Relaxed structures from a DFT study of these cases:
- an O vacancy with added S near the interface of amorphous HfO2 on amorphous In2O3
- an O vacancy near the interface of amorphous HfO2 on amorphous In2O3

They can include metastable forms and reference structures, such as a clean host or a free molecule. Learned potentials proposed many of the starting structures, and made any amorphous part.

A periodic cell (Hf40In52O157S, charge +1, net moment 1 μB), relaxed in r2SCAN:
250
Lattice="11 0 0 0 11 0 0 0 26.2338" pbc="T T T"
O 7.752 3.758 0.021
O 9.509 7.137 0.235
Hf 7.688 8.14 0.238
O 5.784 9.416 0.294
O 0.022 4.6 0.424
Hf 5.75 5.383 0.369
In 1.869 5.686 0.502
O 4.014 6.34 0.478
O 1.007 0.828 0.608
In 9.776 0.271 0.651
O 7.673 0.948 0.753
O 2.724 3.681 0.997
O 2.74 9.684 1.108
In 4.174 8.216 1.335
In 5.711 0.297 1.447
In 0.754 2.927 1.443
O 3.77 1.26 1.615
O 6.668 7.012 1.605
O 8.652 9.379 1.62
O 9.88 2.023 1.915
In 10.781 8.299 1.869
O 1.631 7.23 2.012
In 7.893 2.876 2.107
O 5.635 4.528 2.148
In 2.112 0.151 2.477
O 6.101 1.961 2.696
In 4.213 3.028 2.737
O 1.02 4.737 2.918
O 0.228 10.124 3.04
O 8.231 4.684 3.181
O 1.354 1.948 3.299
O 4.354 7.422 3.316
In 7.567 9.189 3.344
O 5.671 10.13 3.261
In 6.407 5.983 3.495
In 10.166 5.334 3.631
O 10.059 7.449 3.697
In 2.408 6.386 3.757
In 10.291 1.452 3.958
O 8.267 1.986 4.118
O 3.54 4.494 4.168
O 7.193 7.598 4.517
O 2.724 10.523 4.48
In 6.371 0.908 4.619
O 4.347 1.972 4.671
In 1.63 3.57 4.672
In 4.303 9.009 4.786
O 10.467 3.435 4.85
O 8.003 10.437 4.907
In 0.841 9.532 4.998
O 2.298 7.998 5.212
In 8.233 3.662 5.412
O 6.388 5.035 5.427
O 1.349 5.558 5.559
O 10.82 0.442 5.681
O 9.247 5.502 5.693
In 8.977 7.525 5.656
In 4.817 3.674 5.838
In 3.262 0.801 6.146
O 5.161 10.654 6.137
O 6.705 2.428 6.218
O 1.905 2.511 6.452
O 4.673 7.873 6.54
O 10.427 8.851 6.459
In 9.104 10.56 6.631
In 10.831 4.805 6.915
In 2.687 6.694 6.957
In 6.012 6.305 7.177
O 4.197 5.132 7.272
O 7.609 7.83 7.271
O 4.275 2.269 7.488
O 9.754 3.017 7.506
In 0.416 1.538 7.559
O 1.958 10.825 7.626
In 5.815 9.31 7.839
In 6.096 1.361 7.893
O 7.501 10.787 7.947
O 1.594 4.905 8.125
O 10.256 6.374 8.196
O 10.241 0.024 8.406
In 3.019 3.539 8.524
In 0.51 9.211 8.539
O 7.357 5.091 8.613
O 1.833 7.619 8.61
In 8.499 6.998 8.989
O 5.616 7.531 8.999
O 4.774 10.916 8.986
O 1.6 2.083 9.421
In 8.791 3.421 9.351
In 2.765 0.266 9.613
O 6.73 2.287 9.669
In 0.77 5.989 9.666
O 9.687 8.759 9.656
In 8.76 10.735 9.938
O 4.126 4.049 10.195
In 6.106 4.397 10.164
O 10.441 4.381 10.155
O 1.436 9.902 10.443
O 6.867 9.878 10.387
O 9.44 1.72 10.659
In 5.737 0.586 10.856
In 6.052 7.938 10.914
In 0.43 2.793 11.106
O 8.024 7.078 11.059
O 3.756 0.827 11.433
O 7.83 4.15 11.35
O 0.497 7.085 11.417
O 1.709 4.643 11.49
In 9.705 8.214 11.721
O 5.723 5.864 11.776
In 3.666 5.142 11.949
O 3.617 7.345 11.932
In 1.951 8.612 11.954
O 9.018 10.197 12.125
In 8.328 2.453 12.385
O 6.798 1.012 12.575
O 1.052 1.543 12.813
In 0.201 5.431 12.803
In 7.666 5.705 12.806
O 5.979 8.845 12.79
O 10.262 3.608 12.895
In 3.177 1.87 13.107
O 4.437 3.495 13.224
O 0.238 8.944 13.263
O 9.442 6.785 13.359
In 10.49 10.9 13.447
In 7.334 10.228 13.585
Hf 4.603 7.776 13.721
O 3.103 9.153 13.705
O 9.29 1.611 14.064
O 7.258 3.825 14.187
O 3.847 5.893 14.234
O 1.593 3.917 14.253
O 6.392 6.426 14.421
Hf 0.167 2.625 14.636
O 0.753 6.368 14.607
Hf 5.329 4.441 14.821
O 9.166 9.623 14.83
O 3.765 0.748 14.85
Hf 10.425 7.893 14.967
O 0.561 0.514 15.17
In 2.26 10.282 15.227
O 7.015 0.649 15.321
O 6.807 8.969 15.445
Hf 2.296 5.378 15.505
Hf 8.066 2.465 15.619
O 9.777 3.801 15.692
O 1.09 8.623 15.854
O 3.576 3.82 15.981
O 9.042 6.691 16.122
Hf 5.108 1.022 16.311
O 5.968 2.843 16.276
S 4.426 8.209 16.321
Hf 6.999 7.175 16.362
O 9.224 1.111 16.638
O 0.949 2.448 16.613
O 5.721 5.499 16.625
O 3.184 7.098 16.614
Hf 8.188 10.296 16.596
Hf 9.366 4.957 17.3
O 10.211 9.834 17.291
Hf 0.1 0.748 17.442
O 1.64 5.072 17.377
O 8.05 3.444 17.49
O 1.912 10.466 17.471
O 6.08 10.726 17.513
Hf 2.557 3.153 17.698
Hf 1.912 8.336 17.684
O 7.861 8.535 17.745
O 3.777 1.302 17.754
Hf 6.255 4.231 18.023
O 0.237 7.336 18.118
O 7.606 5.816 18.263
O 4.386 3.7 18.552
O 10.523 4.495 18.82
Hf 9.8 8.708 18.947
O 8.32 10.556 18.852
O 1.465 1.631 18.985
O 10.07 1.583 19.098
Hf 6.506 9.661 19.123
O 5.778 7.805 19.202
O 2.866 6.794 19.282
Hf 2.858 0.19 19.404
Hf 1.11 5.817 19.442
O 2.344 9.196 19.533
O 2.11 3.926 19.655
O 8.819 7.387 20.017
O 6.1 4.537 20.143
O 4.698 10.178 20.078
Hf 0.174 2.957 20.169
Hf 7.015 6.482 20.315
O 10.446 10.015 20.28
Hf 3.958 8.031 20.424
Hf 8.862 0.691 20.465
Hf 4.133 3.625 20.545
O 3.858 1.633 20.607
O 7.104 1.829 20.614
O 0.329 7.457 20.602
O 7.096 10.256 21.071
O 0.243 4.933 21.201
O 8.408 5.177 21.256
O 1.838 10.937 21.306
O 9.502 2.565 21.37
O 5.32 6.942 21.46
Hf 5.597 0.731 21.639
Hf 0.863 9.157 21.659
Hf 7.4 3.548 21.834
O 3.179 4.715 21.93
Hf 9.816 6.587 21.872
O 1.048 2.513 22.013
O 2.742 8.129 22.01
O 7.724 7.595 22.115
O 5.324 2.846 22.212
O 9.234 0.197 22.411
O 9.979 8.591 22.615
O 4.154 10.994 22.791
Hf 8.017 9.593 22.914
Hf 2.341 1.094 22.951
Hf 1.273 4.473 23.029
O 6.344 4.928 23.035
O 0.683 6.528 23.139
Hf 10.124 1.863 23.35
Hf 6.29 6.928 23.405
O 6.692 0.426 23.495
O 8.114 2.881 23.556
Hf 4.377 4.43 23.618
O 6.096 8.953 23.64
O 2.936 2.87 23.837
O 1.131 9.134 23.772
O 9.299 6.318 23.913
O 4.416 6.484 23.89
O 0.694 0.699 23.95
O 10.698 3.731 24.013
Hf 2.543 7.363 23.961
O 2.447 5.254 24.515
Hf 4.948 10.341 24.589
Hf 10.446 7.944 24.662
O 8.544 9.044 24.798
O 3.065 0.469 24.929
O 3.476 8.936 24.925
O 9.25 1.218 25.063
Hf 7.331 1.89 25.158
O 6.856 6.595 25.342
O 5.06 3.843 25.444
In 9.405 4.872 25.425
O 5.441 1.113 25.635
O 1.251 7.428 25.592
Hf 1.716 10.111 25.599
In 3.549 2.267 25.912
O 10.815 9.513 26.229

A periodic cell (Hf40In52O157S), relaxed in r2SCAN:
250
Lattice="11 0 0 0 11 0 0 0 26.2338" pbc="T T T"
O 10.88 9.486 0.021
Hf 7.716 8.137 0.226
Hf 5.535 5.487 0.315
O 9.522 7.151 0.292
O 5.838 9.467 0.258
O 10.961 4.582 0.428
In 9.822 0.217 0.647
O 1.065 0.835 0.561
In 1.779 5.703 0.64
O 3.859 6.461 0.561
O 7.72 0.862 0.756
O 2.71 3.68 0.997
O 2.796 9.683 1.116
In 5.722 0.343 1.39
In 0.752 2.901 1.385
In 4.32 8.304 1.428
O 3.782 1.278 1.594
O 6.49 7.221 1.669
O 8.666 9.351 1.665
O 9.896 1.99 1.872
In 10.719 8.339 1.907
In 7.92 2.872 2.04
O 5.582 4.617 2.092
O 1.513 7.29 2.112
In 2.121 0.16 2.437
O 6.094 2.023 2.637
In 4.186 3.084 2.685
O 1.019 4.79 2.873
O 8.228 4.712 3.085
O 0.194 10.202 3.06
O 5.616 10.15 3.207
O 1.368 1.969 3.265
In 7.48 9.159 3.322
O 4.272 7.489 3.403
In 6.455 5.964 3.458
In 10.147 5.353 3.595
O 10.002 7.463 3.731
In 2.37 6.46 3.802
In 10.293 1.439 3.893
O 8.256 1.985 4.076
O 3.505 4.534 4.156
In 6.343 0.948 4.547
O 7.157 7.581 4.531
O 2.694 10.561 4.462
O 4.333 2.021 4.626
In 1.578 3.621 4.628
O 10.43 3.443 4.729
In 4.25 9.06 4.832
O 7.91 10.425 4.901
In 0.817 9.605 5.024
O 2.253 8.061 5.296
In 8.281 3.618 5.441
O 6.401 5.028 5.405
O 1.292 5.595 5.557
O 10.738 0.484 5.663
O 9.239 5.502 5.682
In 8.961 7.528 5.656
In 4.782 3.725 5.805
In 3.202 0.887 6.086
O 5.122 10.724 6.108
O 6.672 2.427 6.167
O 1.832 2.559 6.391
O 10.383 8.899 6.447
O 4.661 7.925 6.589
In 9.027 10.58 6.61
In 10.788 4.916 6.994
In 2.649 6.711 6.986
In 6.02 6.339 7.133
O 4.191 5.196 7.224
O 7.59 7.883 7.235
O 9.642 3.1 7.4
In 0.343 1.603 7.508
O 4.196 2.34 7.472
O 1.903 10.893 7.524
In 6.005 1.359 7.797
In 5.783 9.323 7.832
O 7.443 10.8 7.984
O 1.579 4.99 8.133
O 10.2 6.514 8.227
O 10.174 0.084 8.353
In 0.421 9.22 8.521
In 2.986 3.599 8.598
O 7.307 5.185 8.588
O 1.81 7.676 8.607
O 4.745 10.891 8.919
In 8.395 7.108 9.041
O 5.765 7.611 9.078
O 1.481 2.173 9.334
In 8.676 3.476 9.295
In 2.701 0.339 9.492
O 6.623 2.439 9.507
In 0.75 6.068 9.72
O 9.618 8.827 9.656
In 8.724 10.809 9.921
O 10.395 4.425 9.967
O 4.009 4.494 10.134
In 6.01 4.552 10.155
O 1.406 9.959 10.299
O 9.329 1.837 10.592
O 6.815 10.024 10.624
In 5.703 0.794 10.722
O 3.77 1.46 10.929
In 0.344 2.952 11.07
O 7.966 7.233 11.117
In 5.883 8.04 11.061
O 7.767 4.245 11.272
O 0.542 7.219 11.437
O 1.647 4.801 11.504
O 5.7 5.963 11.788
In 9.72 8.269 11.775
In 2.001 8.794 11.939
O 9.148 10.327 11.983
In 3.619 5.342 12.097
O 3.706 7.628 12.312
O 6.727 1.214 12.446
In 8.303 2.607 12.413
O 0.951 1.722 12.717
In 7.709 5.77 12.747
In 3.168 1.727 12.876
O 10.177 3.752 12.858
O 2.707 10.518 12.881
In 0.248 5.557 12.981
O 6.041 8.854 12.972
O 4.316 3.546 13.147
In 10.592 0.002 13.316
O 0.223 9.01 13.288
In 7.391 10.419 13.267
O 9.46 6.811 13.382
O 9.274 1.581 13.99
O 7.206 3.612 14.175
O 1.469 4.095 14.284
O 3.946 5.919 14.321
Hf 5.089 7.707 14.25
O 6.501 6.176 14.464
Hf 0.17 2.686 14.576
O 8.911 9.548 14.586
O 3.707 1.202 14.809
Hf 5.254 4.242 14.813
O 0.762 6.526 14.773
In 2.307 10.469 14.885
O 0.532 0.571 15.127
Hf 10.454 8.093 15.098
O 6.931 0.451 15.155
O 6.64 8.455 15.548
Hf 8.012 2.264 15.607
O 9.71 3.626 15.675
Hf 2.328 5.5 15.656
O 1.203 8.857 15.72
O 3.552 3.854 16.032
S 4.175 9.393 15.966
O 9.188 6.477 16.225
Hf 5.027 0.825 16.255
O 5.952 2.681 16.279
Hf 7.23 6.834 16.507
Hf 8.069 10.06 16.459
O 9.146 0.831 16.595
O 0.911 2.425 16.606
O 5.779 5.358 16.674
O 3.126 6.932 16.752
O 9.964 9.238 16.882
Hf 9.45 4.719 17.331
Hf 0.084 0.787 17.402
O 1.514 4.907 17.43
O 8.069 3.248 17.499
Hf 2.121 8.418 17.472
O 6.311 10.765 17.502
O 3.669 1.117 17.69
Hf 2.546 3.088 17.706
O 7.739 8.348 17.814
O 1.445 10.392 17.915
Hf 6.269 4.026 18.031
O 0.518 7.392 18.189
O 7.687 5.617 18.302
O 4.417 3.446 18.57
O 8.493 10.342 18.828
O 10.523 4.407 18.93
Hf 9.862 8.607 18.853
O 1.476 1.646 18.978
O 10.068 1.526 19.066
Hf 6.553 9.663 19.134
O 3.059 8.984 19.267
Hf 2.883 0.102 19.393
Hf 1.172 5.763 19.44
O 5.798 7.825 19.42
O 2.119 3.844 19.69
O 3.117 6.189 19.664
O 4.926 10.662 19.921
O 9.045 7.186 19.954
O 6.135 4.468 20.113
Hf 0.223 2.879 20.181
Hf 7.13 6.397 20.265
O 10.494 9.854 20.286
Hf 8.929 0.563 20.446
Hf 4.088 3.652 20.544
Hf 3.999 7.627 20.543
O 7.194 1.766 20.599
O 0.519 7.36 20.717
O 3.666 1.674 20.792
O 7.178 10.211 21.06
O 1.914 10.726 21.249
O 0.29 4.867 21.254
O 8.421 5.111 21.328
O 9.566 2.447 21.373
Hf 5.601 0.747 21.53
O 5.468 6.626 21.566
Hf 7.448 3.454 21.848
Hf 0.849 9.056 21.758
Hf 9.898 6.494 21.882
O 1.077 2.422 22.04
O 3.193 4.682 22.021
O 7.792 7.572 22.021
O 2.79 8.018 22.101
O 5.37 2.822 22.16
O 9.322 0.084 22.391
O 10.014 8.488 22.668
O 4.257 10.89 22.738
Hf 2.47 1.026 22.846
Hf 8.038 9.529 22.902
Hf 1.32 4.404 23.074
O 6.466 4.741 23.23
Hf 10.232 1.739 23.309
O 0.62 6.41 23.285
Hf 6.511 6.761 23.418
O 6.784 0.285 23.523
O 8.213 2.743 23.53
Hf 4.445 4.367 23.637
O 6.164 8.793 23.669
O 2.987 2.793 23.84
O 1.159 8.994 23.844
O 0.816 0.548 23.857
O 9.169 6.255 23.919
O 10.752 3.603 24.049
O 4.592 6.39 24.055
Hf 2.636 7.273 24.058
O 2.508 5.198 24.541
Hf 5.035 10.276 24.547
Hf 10.476 7.84 24.712
O 8.587 8.994 24.813
O 3.148 0.402 24.873
O 3.532 8.887 24.936
O 9.353 1.072 25.032
Hf 7.431 1.737 25.112
In 9.387 4.713 25.329
O 4.978 3.854 25.535
O 6.908 6.528 25.461
O 5.484 1.11 25.582
O 1.282 7.355 25.647
Hf 1.782 10.071 25.561
In 3.535 2.222 25.886
O 7.841 3.563 26.191

A periodic cell (Hf40In52O157S, charge +4), relaxed in HSE06:
250
Lattice="11 0 0 0 11 0 0 0 26.2338" pbc="T T T"
O 7.796 3.743 0.02
Hf 5.775 5.408 0.34
O 9.557 7.241 0.326
Hf 7.724 8.159 0.257
O 5.789 9.437 0.316
O 0.08 4.544 0.376
In 1.905 5.654 0.443
O 4.037 6.356 0.443
In 9.788 0.29 0.647
O 1.012 0.835 0.626
O 7.682 0.983 0.74
O 2.744 3.672 0.982
O 2.752 9.688 1.11
In 4.181 8.221 1.299
In 5.714 0.328 1.446
In 0.775 2.906 1.458
O 3.774 1.278 1.623
O 6.675 7 1.566
O 8.625 9.449 1.644
In 10.807 8.284 1.88
O 9.887 2.007 1.959
O 1.627 7.162 1.971
In 7.903 2.854 2.093
O 5.626 4.55 2.123
In 2.111 0.149 2.482
O 6.109 1.976 2.709
In 4.233 3.045 2.725
O 0.966 4.682 2.918
O 0.28 10.056 3.042
O 8.221 4.665 3.195
O 1.327 1.925 3.329
O 4.347 7.468 3.3
O 5.65 10.198 3.295
In 6.385 6.014 3.446
In 7.537 9.291 3.351
In 10.154 5.329 3.625
In 2.407 6.379 3.706
O 10.084 7.418 3.692
In 10.272 1.512 4.019
O 3.51 4.499 4.137
O 8.246 2.008 4.15
O 7.198 7.628 4.414
O 2.698 10.545 4.527
In 6.34 0.954 4.655
O 4.349 2.014 4.691
In 1.627 3.569 4.65
In 4.268 9.036 4.781
O 10.447 3.458 4.937
In 0.816 9.533 5.002
O 7.923 10.459 4.989
O 2.291 7.996 5.156
In 8.124 3.74 5.33
O 6.334 5.075 5.389
O 1.318 5.57 5.512
In 8.939 7.542 5.568
O 10.754 0.439 5.709
O 9.214 5.527 5.696
In 4.789 3.7 5.85
In 3.24 0.848 6.156
O 5.114 10.69 6.167
O 6.69 2.458 6.278
O 1.875 2.526 6.437
O 10.375 8.845 6.431
O 4.631 7.931 6.596
In 9.048 10.535 6.68
In 10.808 4.781 6.825
In 2.639 6.7 6.863
O 4.145 5.206 7.186
In 5.974 6.348 7.157
O 7.579 7.864 7.15
O 4.238 2.318 7.522
In 0.392 1.564 7.571
O 9.885 3.093 7.713
O 1.944 10.879 7.662
In 5.722 9.385 7.823
In 6.068 1.426 7.987
O 1.524 4.957 8.092
O 7.462 10.789 8.09
O 10.196 0.048 8.416
O 1.624 7.65 8.393
In 2.962 3.599 8.531
O 9.858 5.94 8.477
In 0.519 9.36 8.544
O 7.223 5.177 8.593
In 8.238 7.192 9.011
O 5.906 7.73 9.101
O 4.788 10.925 9.076
O 1.584 2.101 9.397
In 9.085 3.994 9.41
In 0.665 6.145 9.518
In 2.79 0.327 9.641
O 9.699 8.731 9.597
O 6.484 2.28 9.82
O 4.102 4.402 10.023
In 8.711 10.828 9.964
In 6.122 4.352 10.153
O 1.55 9.853 10.418
O 10.77 4.508 10.545
O 9.434 1.816 10.624
O 6.813 10.044 10.899
In 5.598 0.783 11.032
In 0.438 2.6 11.139
O 7.967 7.254 11.125
In 5.886 7.96 11.13
O 7.964 4.229 11.251
O 0.717 7.005 11.391
O 3.621 1.06 11.456
In 9.822 8.144 11.634
O 5.811 5.806 11.736
O 2.015 4.078 11.903
In 3.771 5.18 11.932
O 3.773 7.423 11.964
In 2.032 8.606 11.972
O 9.208 10.191 11.987
In 8.386 2.519 12.376
In 0.29 5.241 12.641
O 6.811 1.137 12.708
O 0.954 1.389 12.835
In 7.685 5.748 12.774
O 10.29 3.486 12.979
In 2.974 2.269 13.088
O 5.965 8.699 13.144
In 7.39 10.194 13.098
O 4.649 3.48 13.175
O 9.533 6.653 13.202
O 0.224 8.883 13.191
In 10.526 10.851 13.429
O 3.059 9.143 13.78
O 9.218 1.48 14.057
O 3.889 5.773 14.097
Hf 4.442 7.727 14.067
O 7.355 3.788 14.156
O 1.664 3.685 14.4
O 0.785 6.232 14.47
O 6.495 6.339 14.515
O 3.651 0.934 14.748
Hf 0.129 2.514 14.699
O 8.92 9.418 14.742
Hf 5.411 4.39 14.785
Hf 10.436 7.72 14.825
O 0.5 0.42 15.213
In 2.252 10.356 15.215
Hf 2.342 5.367 15.475
O 6.972 0.531 15.633
Hf 8.052 2.408 15.592
O 9.783 3.732 15.678
O 0.879 8.642 15.826
O 5.437 8.356 15.869
O 3.66 3.834 15.992
O 3.071 7.261 16.047
O 9.099 6.595 16.091
Hf 4.992 1.065 16.177
O 5.991 2.83 16.206
Hf 7.077 6.956 16.451
Hf 8.442 10.378 16.536
O 9.408 1.169 16.575
O 1.002 2.381 16.666
O 5.703 5.466 16.694
S 4.461 9.232 16.75
Hf 9.453 4.858 17.269
O 1.672 5.031 17.331
O 7.571 8.713 17.29
O 5.422 10.297 17.425
O 1.959 10.382 17.425
Hf 0.209 0.717 17.5
O 8.067 3.407 17.468
Hf 1.983 8.207 17.484
O 10.189 9.842 17.519
O 3.768 1.282 17.694
Hf 2.623 3.133 17.657
Hf 6.296 4.192 18.038
O 0.286 7.205 18.062
O 7.723 5.822 18.198
O 4.477 3.565 18.554
O 7.907 10.923 18.602
O 10.586 4.412 18.809
O 1.527 1.54 19.03
O 5.685 7.642 19.012
Hf 9.994 8.549 19.05
O 10.12 1.521 19.095
O 2.856 6.766 19.099
Hf 6.622 9.482 19.138
Hf 2.91 0.096 19.403
Hf 1.145 5.745 19.378
O 2.261 9.127 19.494
O 2.173 3.877 19.607
O 8.185 8.125 19.689
O 4.733 10.013 20.034
O 6.136 4.572 20.119
Hf 0.234 2.894 20.162
Hf 7.006 6.55 20.324
Hf 3.935 8.004 20.285
O 10.406 9.978 20.292
Hf 8.808 0.703 20.372
Hf 4.194 3.545 20.527
O 0.053 7.397 20.52
O 3.939 1.542 20.6
O 7.117 1.878 20.626
O 7.147 10.27 21.046
O 8.518 5.245 21.1
O 0.34 4.872 21.191
O 9.521 2.544 21.326
O 1.887 10.858 21.32
O 5.4 7.116 21.417
Hf 5.672 0.723 21.664
Hf 0.9 9.116 21.659
Hf 7.475 3.595 21.782
O 3.257 4.689 21.877
O 2.687 8.014 21.906
O 1.099 2.446 21.99
Hf 9.919 6.442 22.074
O 7.872 7.493 22.107
O 5.385 2.863 22.199
O 9.254 0.191 22.344
O 10.043 8.521 22.67
O 4.208 10.983 22.793
Hf 2.39 1.056 22.944
O 6.411 4.997 22.923
Hf 8.121 9.569 22.88
Hf 1.385 4.394 22.996
O 0.766 6.46 23.087
Hf 10.153 1.817 23.31
Hf 6.322 6.981 23.39
O 6.734 0.462 23.496
O 8.152 2.925 23.532
Hf 4.454 4.431 23.567
O 6.185 8.994 23.589
O 2.985 2.863 23.79
O 4.461 6.486 23.819
O 1.19 9.113 23.758
O 0.73 0.674 23.938
O 10.748 3.698 23.933
Hf 2.58 7.348 23.925
O 9.402 6.27 24.048
O 2.524 5.237 24.474
Hf 4.993 10.337 24.586
Hf 10.482 7.975 24.747
O 8.573 9.043 24.793
O 3.104 0.483 24.929
O 3.515 8.938 24.899
O 9.277 1.223 25.042
Hf 7.352 1.888 25.122
O 6.871 6.638 25.318
O 5.119 3.852 25.396
In 9.472 4.698 25.386
O 5.463 1.117 25.632
O 1.289 7.388 25.557
Hf 1.755 10.134 25.593
In 3.596 2.288 25.894
O 10.857 9.541 26.228

A periodic cell (Hf40In52O157S, charge +4), relaxed in HSE06:
250
Lattice="11 0 0 0 11 0 0 0 26.2338" pbc="T T T"
O 7.831 3.693 0.001
O 10.874 9.529 0.001
Hf 5.716 5.444 0.331
O 9.558 7.229 0.331
Hf 7.736 8.155 0.257
O 5.812 9.455 0.303
O 0.086 4.532 0.355
In 1.887 5.664 0.469
O 3.997 6.397 0.454
In 9.812 0.282 0.647
O 1.027 0.827 0.626
O 7.704 0.954 0.737
O 2.75 3.678 0.981
O 2.776 9.676 1.124
In 4.248 8.248 1.335
In 5.724 0.344 1.432
In 0.781 2.905 1.45
O 3.78 1.284 1.612
O 6.608 7.056 1.575
O 8.641 9.425 1.661
In 10.78 8.298 1.899
O 9.895 2.006 1.951
O 1.572 7.159 1.997
In 7.913 2.855 2.075
O 5.613 4.574 2.109
In 2.12 0.148 2.48
O 6.111 1.996 2.692
In 4.228 3.057 2.712
O 0.948 4.677 2.905
O 0.267 10.078 3.046
O 8.214 4.67 3.182
O 1.331 1.926 3.324
O 4.323 7.481 3.328
O 5.641 10.201 3.272
In 6.389 6.008 3.444
In 7.52 9.284 3.351
In 10.146 5.341 3.623
In 2.394 6.398 3.715
O 10.057 7.43 3.713
In 10.273 1.512 4.005
O 8.241 2.005 4.139
O 3.5 4.506 4.131
O 7.178 7.626 4.421
O 2.687 10.551 4.522
In 6.327 0.958 4.642
In 1.616 3.578 4.638
O 4.346 2.016 4.68
In 4.248 9.043 4.803
O 10.435 3.461 4.929
In 0.797 9.55 5.008
O 7.889 10.456 4.994
O 2.267 8.013 5.176
In 8.116 3.731 5.325
O 6.324 5.068 5.39
O 1.299 5.58 5.499
In 8.916 7.543 5.585
O 10.729 0.444 5.703
O 9.194 5.526 5.688
In 4.772 3.703 5.843
In 3.223 0.859 6.145
O 5.091 10.683 6.163
O 6.68 2.447 6.275
O 1.858 2.535 6.421
O 10.35 8.86 6.443
O 4.603 7.928 6.62
In 9.013 10.554 6.679
In 10.788 4.78 6.812
In 2.613 6.707 6.871
O 4.122 5.207 7.181
In 5.953 6.345 7.159
O 7.546 7.862 7.156
O 4.218 2.33 7.52
In 0.37 1.576 7.555
O 1.916 10.892 7.632
O 9.852 3.101 7.699
In 5.692 9.383 7.841
In 6.046 1.436 7.991
O 1.502 4.965 8.076
O 7.432 10.79 8.112
O 10.161 0.068 8.404
O 1.592 7.66 8.401
In 2.954 3.623 8.538
O 9.813 5.952 8.464
In 0.463 9.364 8.506
O 7.189 5.18 8.605
In 8.189 7.201 9.031
O 5.899 7.742 9.134
O 4.76 10.935 9.07
O 1.559 2.124 9.377
In 9.047 4.001 9.398
In 0.62 6.141 9.495
In 2.759 0.35 9.608
O 9.642 8.751 9.605
O 6.449 2.293 9.826
O 4.077 4.455 10.03
In 8.681 10.827 9.969
In 6.095 4.368 10.18
O 1.473 9.902 10.354
O 10.741 4.5 10.526
O 9.403 1.815 10.616
In 5.558 0.796 11.037
O 6.731 10.033 10.958
In 0.413 2.6 11.126
O 7.93 7.259 11.156
In 5.859 7.977 11.181
O 7.944 4.245 11.255
O 3.58 1.101 11.422
O 0.652 7.006 11.356
In 9.757 8.152 11.652
O 5.799 5.827 11.765
In 1.947 8.608 11.846
O 1.994 4.101 11.895
In 3.756 5.214 11.958
O 3.742 7.467 11.967
O 9.134 10.208 11.998
In 8.363 2.528 12.363
In 0.261 5.246 12.627
O 6.767 1.174 12.713
O 0.928 1.394 12.824
In 7.663 5.75 12.815
O 10.276 3.483 12.965
In 2.956 2.303 13.067
O 4.63 3.517 13.164
O 9.522 6.631 13.224
O 0.159 8.874 13.157
In 7.337 10.237 13.15
O 5.923 8.727 13.263
In 10.495 10.848 13.412
O 2.879 9.232 13.576
O 9.192 1.475 14.035
O 3.917 5.837 14.087
Hf 4.274 7.892 14.052
O 7.343 3.807 14.165
O 1.65 3.704 14.4
O 0.821 6.257 14.422
O 6.544 6.383 14.603
O 3.598 1.018 14.73
Hf 0.118 2.515 14.68
O 8.969 9.398 14.749
Hf 5.398 4.392 14.796
Hf 10.457 7.727 14.822
In 2.224 10.387 15.131
O 0.467 0.427 15.199
Hf 2.362 5.382 15.436
O 6.993 0.438 15.581
Hf 8.024 2.368 15.571
O 4.39 9.599 15.554
O 9.764 3.705 15.656
O 0.937 8.627 15.793
O 3.672 3.874 15.967
O 3.18 7.31 15.964
Hf 4.987 0.882 16.109
O 9.16 6.562 16.147
O 5.962 2.722 16.161
Hf 7.138 6.889 16.49
Hf 8.483 10.348 16.528
O 9.409 1.155 16.565
O 1.013 2.385 16.652
O 5.722 5.417 16.722
S 4.742 8.815 16.92
O 7.518 8.7 17.194
Hf 9.462 4.793 17.273
O 1.731 5.056 17.311
O 2.006 10.388 17.353
Hf 0.235 0.711 17.477
O 8.066 3.34 17.452
Hf 2.082 8.263 17.451
O 10.233 9.818 17.505
Hf 2.658 3.128 17.616
O 5.426 10.123 17.553
O 3.829 1.247 17.653
Hf 6.306 4.115 18.033
O 0.401 7.251 18.077
O 7.744 5.747 18.211
O 4.489 3.516 18.546
O 7.983 10.879 18.602
O 10.635 4.412 18.79
O 1.578 1.516 19.003
O 5.709 7.658 19.039
O 10.166 1.518 19.08
O 2.935 6.753 19.131
Hf 10.078 8.542 19.058
Hf 6.69 9.471 19.169
Hf 2.998 0.105 19.345
Hf 1.21 5.758 19.359
O 2.385 9.146 19.432
O 2.203 3.866 19.577
O 8.249 8.065 19.61
Hf 0.283 2.892 20.146
O 6.154 4.543 20.108
O 4.824 10.043 20.146
Hf 7.046 6.516 20.316
Hf 3.975 8.008 20.325
O 10.454 9.98 20.3
Hf 8.866 0.691 20.374
Hf 4.217 3.535 20.521
O 0.11 7.405 20.538
O 3.977 1.532 20.575
O 7.152 1.845 20.622
O 7.231 10.248 21.049
O 8.542 5.223 21.104
O 0.381 4.874 21.174
O 9.563 2.532 21.313
O 1.933 10.835 21.317
O 5.438 7.067 21.423
Hf 5.692 0.673 21.625
Hf 0.92 9.128 21.701
Hf 7.495 3.566 21.779
O 3.281 4.683 21.87
O 2.706 8.016 21.921
O 1.141 2.443 21.974
Hf 9.951 6.436 22.068
O 7.902 7.49 22.075
O 5.406 2.848 22.186
O 9.3 0.182 22.347
O 10.061 8.517 22.686
O 4.242 0.003 22.806
Hf 2.419 1.047 22.935
O 6.446 4.969 22.931
Hf 8.142 9.577 22.892
Hf 1.412 4.393 22.988
O 0.779 6.453 23.099
Hf 10.188 1.809 23.303
Hf 6.371 6.957 23.386
O 6.78 0.415 23.49
O 8.183 2.897 23.521
Hf 4.48 4.419 23.557
O 6.2 8.968 23.579
O 3.009 2.857 23.787
O 4.505 6.475 23.834
O 1.207 9.101 23.78
O 0.76 0.663 23.924
O 10.77 3.695 23.914
Hf 2.61 7.335 23.942
O 9.402 6.263 24.038
O 2.55 5.234 24.464
Hf 5.021 10.33 24.582
Hf 10.497 7.96 24.756
O 8.585 9.032 24.805
O 3.123 0.473 24.936
O 3.538 8.935 24.895
O 9.315 1.201 25.035
Hf 7.391 1.857 25.113
O 6.886 6.623 25.334
O 5.108 3.873 25.407
In 9.478 4.677 25.362
O 5.486 1.127 25.613
O 1.305 7.377 25.562
Hf 1.783 10.12 25.605
In 3.605 2.29 25.885
